Relaxed structures from a DFT study of interstitial N at the (110) twin boundary in MnP-type NiSi

They can include metastable forms and reference structures, such as a clean host or a free molecule. Learned potentials proposed many of the starting structures, and made any amorphous part.

A periodic cell (NNi72Si72), relaxed in r2SCAN with the first 24 atoms held:
145
Lattice="5.5689 6.1081 0 -5.5689 6.1081 0 0 0 25.0817" pbc="T T T"
Ni -0.311 5.533 0.007
Ni -0.311 11.641 0.007
Si -0.963 3.313 0.412
Si -0.963 9.421 0.412
Si -1.763 7.01 0.972
Si 3.806 7.011 0.972
Ni 0.387 1.621 1.335
Ni -2.457 4.832 1.305
Ni 3.112 4.832 1.305
Ni 0.387 7.729 1.335
Si -4.619 5.471 1.932
Si 0.95 5.47 1.932
Si -1.834 2.417 23.15
Si -1.834 8.524 23.15
Ni -2.398 4.675 23.747
Ni 3.171 4.675 23.747
Ni 0.327 1.778 23.777
Ni 0.327 7.886 23.777
Si 1.022 3.957 24.109
Si 1.022 10.065 24.109
Si -3.747 6.367 24.67
Si 1.822 6.367 24.67
Ni -3.096 8.587 25.075
Ni 2.473 8.587 25.075
Si 1.893 3.083 2.24
Si 1.882 9.195 2.232
Ni -0.348 3.764 2.722
Ni -0.351 9.874 2.737
Ni -3.114 6.9 2.861
Ni 2.457 6.902 2.852
Si -0.906 1.538 3.263
Si -0.912 7.64 3.254
Si -1.85 5.171 3.635
Si 3.714 5.173 3.648
Ni -2.442 2.95 4.179
Ni -5.227 5.924 4.159
Ni 0.344 5.922 4.152
Ni -2.438 9.055 4.199
Si 0.954 3.672 4.635
Si 0.941 9.787 4.648
Si -3.721 7.35 5.078
Si 1.88 7.332 5.061
Ni -0.336 1.969 5.503
Ni -0.37 8.09 5.482
Ni -3.129 5.095 5.574
Ni 2.455 5.085 5.601
Si -0.925 5.812 6.063
Si 4.655 5.808 6.08
Si -1.826 3.381 6.422
Si -1.866 9.468 6.496
Ni 0.35 4.082 6.905
Ni -2.465 7.206 6.983
Ni 3.144 7.196 7
Ni 0.314 10.193 6.984
Si 0.962 7.984 7.27
Si 0.872 1.807 7.444
Si -3.72 5.491 7.903
Si 1.827 5.526 7.906
Ni -0.336 6.122 8.294
Ni 2.521 9.42 8.301
Ni 2.358 3.257 8.353
Ni 5.21 6.182 8.399
Si -0.901 3.961 8.883
Si -0.974 10.052 8.933
Si -2.089 7.497 9.205
Si 3.623 7.613 9.308
Ni 1.098 7.831 9.435
Ni 0.298 2.2 9.694
Ni 3.121 5.354 9.85
N -0.712 8.489 9.778
Ni -2.418 5.346 9.881
Si -4.677 6.011 10.349
Si 0.902 5.897 10.45
Si 1.84 3.601 10.631
Si 1.813 9.694 10.615
Ni -0.347 4.238 11.273
Ni -3.19 7.481 11.27
Ni 2.465 7.438 11.374
Si -1.01 8.332 11.542
Ni -0.212 10.522 11.5
Si -1.016 2.097 11.615
Si -1.785 5.851 12.145
Si 3.778 5.823 12.23
Ni 0.331 0.592 12.632
Ni -2.445 3.639 12.555
Ni 3.091 3.619 12.572
Ni 0.298 6.709 12.571
Si 0.969 8.94 12.921
Si 0.954 2.805 12.992
Si -3.796 5.213 13.524
Si 1.76 5.23 13.546
Ni -0.381 4.515 13.907
Ni -3.117 7.407 13.91
Ni 2.445 7.416 13.913
Ni -0.391 10.646 13.99
Si -0.96 6.77 14.495
Si 4.609 6.794 14.527
Si -1.884 3.058 14.809
Si -1.892 9.159 14.814
Ni 0.349 2.378 15.324
Ni 0.343 8.479 15.272
Ni -2.454 5.334 15.429
Ni 3.105 5.347 15.446
Si 0.905 4.604 15.846
Si 0.92 10.708 15.859
Si -3.711 7.071 16.216
Si 1.836 7.077 16.208
Ni -0.352 6.32 16.728
Ni 5.225 6.317 16.739
Ni 2.441 3.192 16.77
Ni 2.44 9.297 16.765
Si -0.945 2.464 17.225
Si -0.936 8.573 17.209
Si -1.859 4.899 17.654
Si 3.716 4.892 17.659
Ni 0.339 4.163 18.098
Ni 3.118 7.152 18.145
Ni 0.343 10.271 18.102
Ni -2.442 7.157 18.156
Si -4.639 6.433 18.64
Si 0.923 6.433 18.631
Si 1.855 2.762 19.026
Si 1.857 8.869 19.025
Ni -0.339 2.041 19.515
Ni -0.338 8.15 19.515
Ni -3.126 5.03 19.567
Ni 2.441 5.03 19.562
Si -0.931 4.298 20.004
Si -0.931 10.408 20.006
Si -1.839 6.727 20.447
Si 3.728 6.727 20.442
Ni -2.44 2.875 20.926
Ni -5.225 6.005 20.897
Ni 0.344 6.004 20.892
Ni -2.44 8.984 20.926
Si 0.933 2.12 21.456
Si 0.933 8.228 21.455
Si -3.693 4.592 21.816
Si 1.876 4.593 21.815
Ni -0.331 3.851 22.224
Ni -0.331 9.959 22.225
Ni -3.134 6.819 22.357
Ni 2.435 6.819 22.355
Si -0.898 6.139 22.848
Si 4.671 6.14 22.851

A periodic cell (NNi72Si72), relaxed in r2SCAN with the first 24 atoms held:
145
Lattice="5.5689 6.1081 0 -5.5689 6.1081 0 0 0 25.0817" pbc="T T T"
Ni -0.311 5.533 0.007
Ni -0.311 11.641 0.007
Si -0.963 3.313 0.412
Si -0.963 9.421 0.412
Si -1.763 7.01 0.972
Si 3.806 7.011 0.972
Ni 0.387 1.621 1.335
Ni -2.457 4.832 1.305
Ni 3.112 4.832 1.305
Ni 0.387 7.729 1.335
Si -4.619 5.471 1.932
Si 0.95 5.47 1.932
Si -1.834 2.417 23.15
Si -1.834 8.524 23.15
Ni -2.398 4.675 23.747
Ni 3.171 4.675 23.747
Ni 0.327 1.778 23.777
Ni 0.327 7.886 23.777
Si 1.022 3.957 24.109
Si 1.022 10.065 24.109
Si -3.747 6.367 24.67
Si 1.822 6.367 24.67
Ni -3.096 8.587 25.075
Ni 2.473 8.587 25.075
Si 1.888 3.083 2.232
Si 1.889 9.19 2.232
Ni -0.349 3.759 2.724
Ni -0.347 9.866 2.722
Ni -3.113 6.899 2.856
Ni 2.456 6.899 2.856
Si -0.904 1.531 3.267
Si -0.906 7.639 3.265
Si -1.857 5.162 3.627
Si 3.718 5.163 3.62
Ni -2.443 2.936 4.186
Ni -5.225 5.916 4.152
Ni 0.342 5.915 4.15
Ni -2.443 9.044 4.185
Si 0.939 3.656 4.638
Si 0.938 9.766 4.639
Si -3.715 7.336 5.078
Si 1.853 7.336 5.07
Ni -0.342 1.956 5.521
Ni -0.344 8.066 5.517
Ni -3.128 5.075 5.568
Ni 2.446 5.077 5.554
Si -0.937 5.792 6.045
Si 4.647 5.787 6.054
Si -1.865 3.357 6.449
Si -1.866 9.465 6.445
Ni 0.328 4.069 6.928
Ni 0.34 10.178 6.936
Ni -2.447 7.196 6.984
Ni 3.132 7.193 6.971
Si 0.93 1.818 7.433
Si 0.935 7.92 7.417
Si 1.838 5.488 7.83
Si -3.719 5.488 7.874
Ni -0.361 6.213 8.284
Ni 5.24 6.209 8.312
Ni 2.438 3.235 8.364
Ni 2.44 9.344 8.354
Si -0.929 3.993 8.889
Si -0.936 10.086 8.86
Si -1.892 7.608 9.242
Si 3.728 7.628 9.203
Ni 0.313 8.359 9.626
Ni 0.348 2.267 9.664
Ni 3.13 5.385 9.734
Ni -2.441 5.387 9.799
Si 0.868 6.056 10.206
Si -4.671 6.079 10.292
Si 1.861 3.7 10.615
Si 1.821 9.79 10.604
Ni 2.393 7.569 11.012
Ni -0.315 4.32 11.224
Ni -3.147 7.509 11.2
Ni -0.328 10.416 11.204
Si -1.042 2.175 11.529
Si -0.971 8.232 11.532
Si 3.785 5.812 11.969
Si -1.78 5.846 12.133
Ni 3.122 3.507 12.537
Ni -2.506 3.651 12.534
Ni 0.356 6.715 12.48
Ni 0.253 0.612 12.552
N 2.33 6.441 12.759
Si 0.939 2.822 12.915
Si 0.909 9.016 13.058
Si -3.807 5.287 13.517
Si 1.861 5.019 13.623
Ni -0.335 4.601 13.889
Ni -3.098 7.442 13.868
Ni -0.435 10.712 13.902
Ni 2.459 7.688 14.226
Si -0.903 6.825 14.47
Si 4.633 6.869 14.53
Si -1.788 3.2 14.839
Si -1.888 9.211 14.817
Ni 0.393 2.468 15.317
Ni -2.447 5.428 15.421
Ni 0.307 8.563 15.362
Ni 3.13 5.405 15.491
Si 0.908 10.788 15.83
Si 0.909 4.693 15.878
Si -3.72 7.133 16.212
Si 1.807 7.109 16.318
Ni 5.228 6.374 16.75
Ni 2.444 9.345 16.738
Ni 2.438 3.246 16.776
Ni -0.366 6.382 16.754
Si -0.927 2.514 17.238
Si -0.97 8.63 17.253
Si -1.865 4.936 17.648
Si 3.719 4.945 17.682
Ni 0.339 4.212 18.122
Ni 0.345 10.306 18.098
Ni -2.454 7.194 18.159
Ni 3.135 7.208 18.194
Si -4.641 6.467 18.646
Si 0.925 6.474 18.66
Si 1.852 2.799 19.032
Si 1.851 8.913 19.022
Ni -0.336 2.074 19.537
Ni -0.342 8.183 19.536
Ni -3.132 5.055 19.565
Ni 2.44 5.063 19.583
Si -0.945 4.328 20.009
Si -0.932 10.434 20.009
Si -1.844 6.749 20.448
Si 3.739 6.746 20.465
Ni -2.442 2.891 20.924
Ni -5.222 6.021 20.901
Ni 0.34 6.02 20.903
Ni -2.439 9.002 20.932
Si 0.942 2.135 21.464
Si 0.938 8.242 21.466
Si -3.695 4.603 21.818
Si 1.872 4.604 21.823
Ni -0.335 3.857 22.222
Ni -0.333 9.967 22.226
Ni -3.137 6.826 22.36
Ni 2.432 6.827 22.362
Si -0.902 6.142 22.853
Si 4.67 6.143 22.855

A periodic cell (NNi72Si72), relaxed in r2SCAN with the first 24 atoms held:
145
Lattice="5.5689 6.1081 0 -5.5689 6.1081 0 0 0 25.0817" pbc="T T T"
Ni -0.311 5.533 0.007
Ni -0.311 11.641 0.007
Si -0.963 3.313 0.412
Si -0.963 9.421 0.412
Si -1.763 7.01 0.972
Si 3.806 7.011 0.972
Ni 0.387 1.621 1.335
Ni -2.457 4.832 1.305
Ni 3.112 4.832 1.305
Ni 0.387 7.729 1.335
Si -4.619 5.471 1.932
Si 0.95 5.47 1.932
Si -1.834 2.417 23.15
Si -1.834 8.524 23.15
Ni -2.398 4.675 23.747
Ni 3.171 4.675 23.747
Ni 0.327 1.778 23.777
Ni 0.327 7.886 23.777
Si 1.022 3.957 24.109
Si 1.022 10.065 24.109
Si -3.747 6.367 24.67
Si 1.822 6.367 24.67
Ni -3.096 8.587 25.075
Ni 2.473 8.587 25.075
Si 1.883 3.085 2.231
Si 1.889 9.191 2.236
Ni -0.355 3.765 2.727
Ni -0.348 9.869 2.725
Ni -3.118 6.904 2.857
Ni 2.454 6.902 2.859
Si -0.908 1.539 3.271
Si -0.912 7.643 3.262
Si -1.864 5.168 3.632
Si 3.719 5.169 3.619
Ni -2.446 2.942 4.197
Ni -5.227 5.926 4.154
Ni 0.336 5.922 4.152
Ni -2.448 9.051 4.184
Si 0.933 3.658 4.634
Si 0.939 9.777 4.642
Si -3.721 7.345 5.083
Si 1.847 7.344 5.077
Ni -0.349 1.962 5.535
Ni 2.439 5.085 5.548
Ni -0.35 8.078 5.508
Ni -3.132 5.087 5.579
Si -0.944 5.813 6.054
Si 4.639 5.795 6.053
Si -1.87 9.475 6.442
Si -1.876 3.364 6.463
Ni 0.314 4.079 6.916
Ni 0.34 10.192 6.939
Ni -2.456 7.212 6.991
Ni 3.122 7.197 6.985
Si 0.918 7.933 7.421
Si 0.914 1.843 7.457
Si 1.787 5.509 7.804
Si -3.717 5.501 7.884
Ni -0.373 6.223 8.313
Ni 5.237 6.233 8.309
Ni 2.42 3.257 8.361
Ni 2.438 9.347 8.376
Si -0.948 10.12 8.845
Si -0.911 3.991 8.903
Si -1.886 7.648 9.241
Si 3.726 7.652 9.231
Ni 0.282 8.418 9.612
Ni 3.104 5.437 9.652
Ni 0.327 2.234 9.756
Ni -2.422 5.407 9.807
Si -4.646 6.091 10.287
Si 0.836 6.082 10.262
Si 1.86 3.715 10.595
Si 1.811 9.842 10.597
Ni 2.277 7.623 10.971
Ni -3.127 7.582 11.181
Ni -0.329 10.457 11.223
Ni -0.301 4.344 11.264
Si -1.142 2.249 11.547
Si -0.982 8.281 11.548
Si 3.474 5.651 11.829
Si -1.793 5.912 12.144
Ni 0.483 0.643 12.5
Ni -2.494 3.75 12.515
Ni 0.36 6.729 12.534
Ni 3.125 3.61 12.588
N 4.136 7.024 12.702
Si 1.01 2.866 12.962
Si 0.974 8.966 12.969
Si 1.763 5.238 13.569
Si -3.777 5.273 13.558
Ni -0.375 4.51 13.904
Ni -3.06 7.442 13.872
Ni 2.378 7.502 14.002
Ni -0.324 10.602 13.951
Si 4.616 6.749 14.449
Si -0.896 6.785 14.474
Si -1.905 3.109 14.835
Si -1.853 9.17 14.828
Ni 0.315 2.345 15.255
Ni 0.357 8.493 15.339
Ni 3.129 5.346 15.414
Ni -2.421 5.38 15.436
Si 0.901 4.583 15.842
Si 0.942 10.727 15.854
Si -3.711 7.098 16.189
Si 1.86 7.068 16.236
Ni -0.325 6.331 16.725
Ni 5.24 6.335 16.733
Ni 2.448 3.202 16.757
Ni 2.45 9.317 16.79
Si -0.925 2.479 17.212
Si -0.931 8.581 17.236
Si 3.723 4.909 17.65
Si -1.835 4.913 17.656
Ni 0.353 4.176 18.108
Ni -2.441 7.164 18.141
Ni 3.139 7.162 18.149
Ni 0.352 10.281 18.101
Si -4.634 6.441 18.632
Si 0.938 6.444 18.639
Si 1.863 2.769 19.021
Si 1.86 8.871 19.033
Ni -0.331 2.046 19.512
Ni -0.333 8.152 19.524
Ni -3.12 5.034 19.557
Ni 2.449 5.036 19.565
Si -0.927 4.303 20.007
Si -0.928 10.412 20.001
Si -1.838 6.729 20.442
Si 3.735 6.733 20.443
Ni -2.434 2.879 20.928
Ni -5.22 6.007 20.893
Ni 0.348 6.006 20.897
Ni -2.435 8.985 20.924
Si 0.938 2.123 21.453
Si 0.94 8.23 21.46
Si -3.69 4.596 21.814
Si 1.88 4.593 21.816
Ni -0.328 3.852 22.224
Ni -0.329 9.959 22.224
Ni -3.132 6.82 22.355
Ni 2.439 6.818 22.356
Si 4.674 6.138 22.849
Si -0.897 6.139 22.85

A periodic cell (NNi72Si72), relaxed in r2SCAN with the first 24 atoms held:
145
Lattice="5.5689 6.1081 0 -5.5689 6.1081 0 0 0 25.0817" pbc="T T T"
Ni -0.311 5.533 0.007
Ni -0.311 11.641 0.007
Si -0.963 3.313 0.412
Si -0.963 9.421 0.412
Si -1.763 7.01 0.972
Si 3.806 7.011 0.972
Ni 0.387 1.621 1.335
Ni -2.457 4.832 1.305
Ni 3.112 4.832 1.305
Ni 0.387 7.729 1.335
Si -4.619 5.471 1.932
Si 0.95 5.47 1.932
Si -1.834 2.417 23.15
Si -1.834 8.524 23.15
Ni -2.398 4.675 23.747
Ni 3.171 4.675 23.747
Ni 0.327 1.778 23.777
Ni 0.327 7.886 23.777
Si 1.022 3.957 24.109
Si 1.022 10.065 24.109
Si -3.747 6.367 24.67
Si 1.822 6.367 24.67
Ni -3.096 8.587 25.075
Ni 2.473 8.587 25.075
Si 1.88 3.09 2.229
Si 1.882 9.197 2.229
Ni -0.354 3.772 2.732
Ni -0.355 9.881 2.723
Ni -3.121 6.912 2.849
Ni 2.447 6.909 2.86
Si -0.92 1.546 3.25
Si -0.915 7.655 3.257
Si -1.854 5.189 3.63
Si 3.717 5.186 3.622
Ni -2.45 2.966 4.179
Ni -5.234 5.941 4.152
Ni 0.335 5.943 4.154
Ni -2.444 9.073 4.177
Si 0.942 3.696 4.64
Si 0.949 9.804 4.629
Si -3.723 7.372 5.054
Si 1.839 7.378 5.079
Ni -0.374 2.005 5.472
Ni 2.437 5.133 5.548
Ni -0.345 8.102 5.498
Ni -3.132 5.129 5.564
Si -0.943 5.841 6.065
Si 4.634 5.861 6.068
Si -1.894 3.394 6.441
Si -1.822 9.532 6.397
Ni 0.294 4.116 6.933
Ni 0.358 10.26 6.911
Ni 3.092 7.238 6.99
Ni -2.458 7.252 6.975
Si 0.908 1.864 7.339
Si 0.877 7.974 7.439
Si 1.806 5.544 7.86
Si -3.726 5.568 7.893
Ni 2.493 3.361 8.198
Ni 5.241 6.262 8.335
Ni -0.385 6.258 8.35
Ni 2.387 9.394 8.357
Si -0.909 10.167 8.845
Si -0.979 4.029 8.86
Si 3.651 7.683 9.231
Si -2.001 7.597 9.293
Ni 0.231 2.286 9.549
Ni 0.203 8.356 9.678
Ni -2.492 5.358 9.83
Ni 3.14 5.465 9.759
N 2.13 2.376 9.922
Si 0.885 6.08 10.285
Si -4.735 5.991 10.358
Si 1.79 9.719 10.617
Si 1.964 3.846 10.803
Ni -0.243 4.228 11.204
Ni 2.421 7.502 11.22
Ni -0.416 10.337 11.217
Si -0.975 2.088 11.534
Ni -3.071 7.266 11.482
Si -0.986 8.163 11.678
Si -1.679 5.689 12.138
Si 3.757 5.803 12.143
Ni -2.455 3.559 12.528
Ni 0.31 0.521 12.573
Ni 0.382 6.625 12.601
Ni 3.14 3.579 12.683
Si 0.98 2.746 13.006
Si 0.991 8.867 12.997
Si -3.745 5.211 13.499
Si 1.809 5.177 13.597
Ni -0.363 4.466 13.891
Ni 2.485 7.368 13.898
Ni -0.329 10.577 13.901
Ni -3.104 7.408 13.995
Si -0.907 6.736 14.508
Si 4.647 6.728 14.502
Si -1.868 3.013 14.802
Si -1.83 9.132 14.87
Ni 0.353 2.344 15.312
Ni 0.38 8.457 15.323
Ni -2.431 5.313 15.416
Ni 3.144 5.31 15.451
Si 0.933 10.689 15.835
Si 0.915 4.563 15.859
Si -3.707 7.039 16.231
Si 1.874 7.042 16.215
Ni -0.325 6.287 16.737
Ni 5.243 6.29 16.737
Ni 2.456 3.163 16.785
Ni 2.459 9.278 16.76
Si -0.93 2.442 17.221
Si -0.92 8.543 17.236
Si -1.844 4.875 17.652
Si 3.733 4.871 17.666
Ni 0.353 4.141 18.109
Ni 0.359 10.249 18.099
Ni -2.431 7.13 18.16
Ni 3.138 7.13 18.155
Si -4.632 6.413 18.641
Si 0.94 6.413 18.641
Si 1.868 2.74 19.034
Si 1.872 8.851 19.023
Ni -0.327 2.025 19.517
Ni -0.325 8.133 19.523
Ni -3.114 5.013 19.565
Ni 2.456 5.011 19.567
Si -0.92 4.285 20.007
Si -0.915 10.391 20.008
Si -1.832 6.714 20.449
Si 3.736 6.714 20.447
Ni -2.432 2.864 20.926
Ni -5.217 5.994 20.898
Ni 0.352 5.992 20.897
Ni -2.431 8.973 20.931
Si 0.939 2.112 21.46
Si 0.941 8.22 21.46
Si -3.684 4.584 21.816
Si 1.885 4.584 21.817
Ni -0.325 3.844 22.227
Ni -0.325 9.952 22.226
Ni -3.128 6.812 22.358
Ni 2.442 6.812 22.358
Si -0.892 6.135 22.851
Si 4.676 6.135 22.851

A periodic cell (NNi72Si72), relaxed in r2SCAN with the first 24 atoms held:
145
Lattice="5.5689 6.1081 0 -5.5689 6.1081 0 0 0 25.0817" pbc="T T T"
Ni -0.311 5.533 0.007
Ni -0.311 11.641 0.007
Si -0.963 3.313 0.412
Si -0.963 9.421 0.412
Si -1.763 7.01 0.972
Si 3.806 7.011 0.972
Ni 0.387 1.621 1.335
Ni -2.457 4.832 1.305
Ni 3.112 4.832 1.305
Ni 0.387 7.729 1.335
Si -4.619 5.471 1.932
Si 0.95 5.47 1.932
Si -1.834 2.417 23.15
Si -1.834 8.524 23.15
Ni -2.398 4.675 23.747
Ni 3.171 4.675 23.747
Ni 0.327 1.778 23.777
Ni 0.327 7.886 23.777
Si 1.022 3.957 24.109
Si 1.022 10.065 24.109
Si -3.747 6.367 24.67
Si 1.822 6.367 24.67
Ni -3.096 8.587 25.075
Ni 2.473 8.587 25.075
Si 1.881 3.092 2.234
Si 1.883 9.2 2.238
Ni -0.349 3.772 2.727
Ni -0.352 9.879 2.729
Ni -3.123 6.919 2.845
Ni 2.453 6.917 2.855
Si -0.924 1.555 3.263
Si -0.914 7.661 3.267
Si -1.848 5.194 3.61
Si 3.719 5.19 3.628
Ni -5.239 5.938 4.143
Ni 0.368 5.953 4.129
Ni -2.442 2.982 4.192
Ni -2.444 9.084 4.185
Si 0.956 9.806 4.639
Si 0.937 3.713 4.652
Si -3.783 7.393 5.02
Si 1.875 7.375 5.083
Ni -0.384 2.03 5.508
Ni -0.307 8.106 5.513
Ni -3.117 5.132 5.557
Ni 2.46 5.123 5.574
Si -0.918 5.85 5.996
Si 4.671 5.845 6.078
Si -1.828 9.525 6.445
Si -1.885 3.424 6.484
Ni -2.499 7.34 6.783
Ni 0.304 4.12 6.944
Ni 3.142 7.229 7.003
Ni 0.371 10.221 6.951
Si 0.884 1.878 7.407
Si 0.922 7.943 7.45
Si -3.617 5.468 7.898
Si 1.863 5.533 7.881
Ni 2.422 3.304 8.335
Ni -0.278 6.163 8.316
Ni 5.338 6.186 8.355
Ni 2.467 9.305 8.412
N -2.203 6.36 8.533
Si -0.913 10.076 8.875
Si -0.875 3.88 8.976
Si 3.727 7.55 9.276
Si -2.051 7.806 9.434
Ni 0.408 2.142 9.702
Ni 0.224 8.252 9.677
Ni 3.144 5.349 9.819
Ni -2.489 5.13 10.092
Si 0.893 6.008 10.328
Si -4.715 5.957 10.407
Si 1.855 3.63 10.64
Si 1.724 9.632 10.648
Ni 2.408 7.452 11.226
Ni -0.281 4.241 11.278
Ni -0.402 10.309 11.261
Ni -3.218 7.45 11.356
Si -1.013 2.075 11.577
Si -1.056 8.14 11.661
Si -1.783 5.763 12.214
Si 3.748 5.771 12.157
Ni -2.477 3.57 12.542
Ni 0.288 0.521 12.616
Ni 3.084 3.558 12.592
Ni 0.33 6.63 12.601
Si 0.946 2.748 12.993
Si 0.957 8.868 12.984
Si -3.802 5.166 13.555
Si 1.773 5.152 13.553
Ni -0.394 4.459 13.906
Ni -3.11 7.349 13.92
Ni 2.444 7.345 13.887
Ni -0.389 10.562 13.911
Si -0.945 6.713 14.521
Si 4.596 6.716 14.511
Si -1.904 2.997 14.798
Si -1.885 9.106 14.824
Ni 0.332 2.319 15.303
Ni 0.348 8.43 15.3
Ni -2.461 5.294 15.445
Ni 3.104 5.288 15.446
Si 0.896 4.546 15.848
Si 0.896 10.659 15.848
Si -3.729 7.027 16.213
Si 1.847 7.026 16.21
Ni -0.348 6.271 16.74
Ni 5.216 6.275 16.735
Ni 2.437 3.144 16.77
Ni 2.436 9.254 16.762
Si -0.948 2.426 17.218
Si -0.941 8.531 17.221
Si -1.863 4.853 17.66
Si 3.707 4.854 17.66
Ni 0.336 4.127 18.1
Ni -2.451 7.115 18.148
Ni 0.338 10.238 18.101
Ni 3.118 7.117 18.15
Si -4.65 6.402 18.637
Si 0.922 6.402 18.639
Si 1.857 2.73 19.027
Si 1.857 8.841 19.024
Ni -0.34 2.017 19.515
Ni -0.339 8.125 19.515
Ni -3.129 5.007 19.567
Ni 2.441 5.004 19.566
Si -0.929 4.278 20.007
Si -0.929 10.386 20.008
Si -1.844 6.709 20.444
Si 3.723 6.708 20.445
Ni -2.442 2.859 20.927
Ni -5.228 5.99 20.897
Ni 0.342 5.989 20.896
Ni -2.441 8.966 20.928
Si 0.931 2.108 21.456
Si 0.93 8.216 21.456
Si -3.691 4.582 21.817
Si 1.88 4.583 21.817
Ni -0.329 3.843 22.226
Ni -0.33 9.952 22.227
Ni -3.133 6.812 22.358
Ni 2.436 6.812 22.358
Si -0.895 6.136 22.85
Si 4.672 6.136 22.851

A periodic cell (NNi72Si72), relaxed in r2SCAN with the first 24 atoms held:
145
Lattice="5.5689 6.1081 0 -5.5689 6.1081 0 0 0 25.0817" pbc="T T T"
Ni -0.311 5.533 0.007
Ni -0.311 11.641 0.007
Si -0.963 3.313 0.412
Si -0.963 9.421 0.412
Si -1.763 7.01 0.972
Si 3.806 7.011 0.972
Ni 0.387 1.621 1.335
Ni -2.457 4.832 1.305
Ni 3.112 4.832 1.305
Ni 0.387 7.729 1.335
Si -4.619 5.471 1.932
Si 0.95 5.47 1.932
Si -1.834 2.417 23.15
Si -1.834 8.524 23.15
Ni -2.398 4.675 23.747
Ni 3.171 4.675 23.747
Ni 0.327 1.778 23.777
Ni 0.327 7.886 23.777
Si 1.022 3.957 24.109
Si 1.022 10.065 24.109
Si -3.747 6.367 24.67
Si 1.822 6.367 24.67
Ni -3.096 8.587 25.075
Ni 2.473 8.587 25.075
Si 1.885 3.088 2.227
Si 1.884 9.195 2.232
Ni -0.357 3.773 2.712
Ni -0.35 9.875 2.721
Ni -3.116 6.913 2.86
Ni 2.451 6.909 2.866
Si -0.911 1.553 3.263
Si -0.909 7.657 3.266
Si -1.85 5.186 3.614
Si 3.733 5.188 3.613
Ni -5.224 5.951 4.15
Ni -2.447 2.966 4.184
Ni 0.341 5.949 4.159
Ni -2.439 9.072 4.179
Si 0.955 3.684 4.599
Si 0.934 9.808 4.638
Si -3.723 7.382 5.08
Si 1.846 7.383 5.083
Ni -0.344 2.006 5.513
Ni -3.14 5.13 5.545
Ni 2.452 5.129 5.528
Ni -0.35 8.125 5.518
Si -0.952 5.871 6.046
Si 4.637 5.841 6.051
Si -1.862 3.437 6.416
Si -1.886 9.513 6.453
Ni 0.35 4.154 6.845
Ni -2.479 7.243 7.001
Ni 3.154 7.276 6.978
Ni 0.316 10.225 6.95
Si 0.898 1.863 7.443
Si 0.964 8.013 7.427
Si -3.755 5.534 7.845
Si 1.873 5.563 7.801
Ni -0.298 6.36 8.22
Ni 5.199 6.229 8.326
Ni 2.386 3.312 8.359
Ni 2.496 9.404 8.387
Si -0.833 3.798 8.741
Si -0.952 10.148 8.914
Si -1.921 7.726 9.24
Si 3.678 7.623 9.296
Ni 0.355 2.162 9.727
Ni -2.512 5.465 9.735
Ni 0.316 8.4 9.673
N -0.609 5.125 9.822
Ni 3.03 5.396 9.803
Si -4.681 6.028 10.296
Si 0.83 6.083 10.323
Si 1.918 3.571 10.641
Si 1.871 9.784 10.63
Ni -3.129 7.46 11.241
Ni 2.388 7.502 11.218
Ni -0.309 10.384 11.258
Ni -0.146 4.168 11.534
Si -1.031 2.082 11.606
Si -0.997 8.187 11.564
Si 3.741 5.786 12.14
Si -1.815 5.793 12.26
Ni 0.308 0.504 12.553
Ni -2.478 3.581 12.586
Ni 3.126 3.557 12.577
Ni 0.322 6.64 12.583
Si 0.974 2.726 13.01
Si 0.953 8.855 12.991
Si -3.83 5.147 13.547
Si 1.772 5.154 13.525
Ni -3.101 7.325 13.872
Ni 2.475 7.345 13.857
Ni -0.39 10.555 13.911
Ni -0.387 4.473 13.97
Si -0.937 6.728 14.522
Si 4.635 6.712 14.486
Si -1.886 2.982 14.819
Si -1.888 9.098 14.816
Ni 0.355 2.313 15.308
Ni 0.354 8.428 15.311
Ni -2.459 5.285 15.42
Ni 3.124 5.293 15.427
Si 0.928 4.553 15.851
Si 0.903 10.654 15.851
Si -3.71 7.017 16.21
Si 1.864 7.023 16.199
Ni -0.341 6.271 16.736
Ni 5.228 6.276 16.73
Ni 2.448 3.137 16.769
Ni 2.443 9.248 16.768
Si -0.938 2.423 17.223
Si -0.936 8.53 17.225
Si -1.857 4.854 17.649
Si 3.713 4.856 17.65
Ni 0.344 4.126 18.097
Ni 3.125 7.113 18.149
Ni 0.343 10.237 18.101
Ni -2.444 7.114 18.153
Si -4.642 6.401 18.634
Si 0.929 6.401 18.636
Si 1.862 2.73 19.027
Si 1.864 8.838 19.025
Ni -0.335 2.015 19.515
Ni -0.334 8.122 19.514
Ni -3.122 5.003 19.562
Ni 2.446 5.003 19.563
Si -0.923 4.276 20.004
Si -0.925 10.384 20.006
Si -1.84 6.705 20.445
Si 3.727 6.707 20.444
Ni -2.437 2.858 20.927
Ni -5.224 5.987 20.894
Ni 0.346 5.988 20.895
Ni -2.438 8.965 20.926
Si 0.933 2.106 21.457
Si 0.934 8.215 21.456
Si -3.687 4.581 21.815
Si 1.882 4.581 21.815
Ni -0.327 3.842 22.225
Ni -0.327 9.95 22.225
Ni -3.13 6.811 22.358
Ni 2.439 6.811 22.358
Si -0.894 6.135 22.849
Si 4.676 6.134 22.849
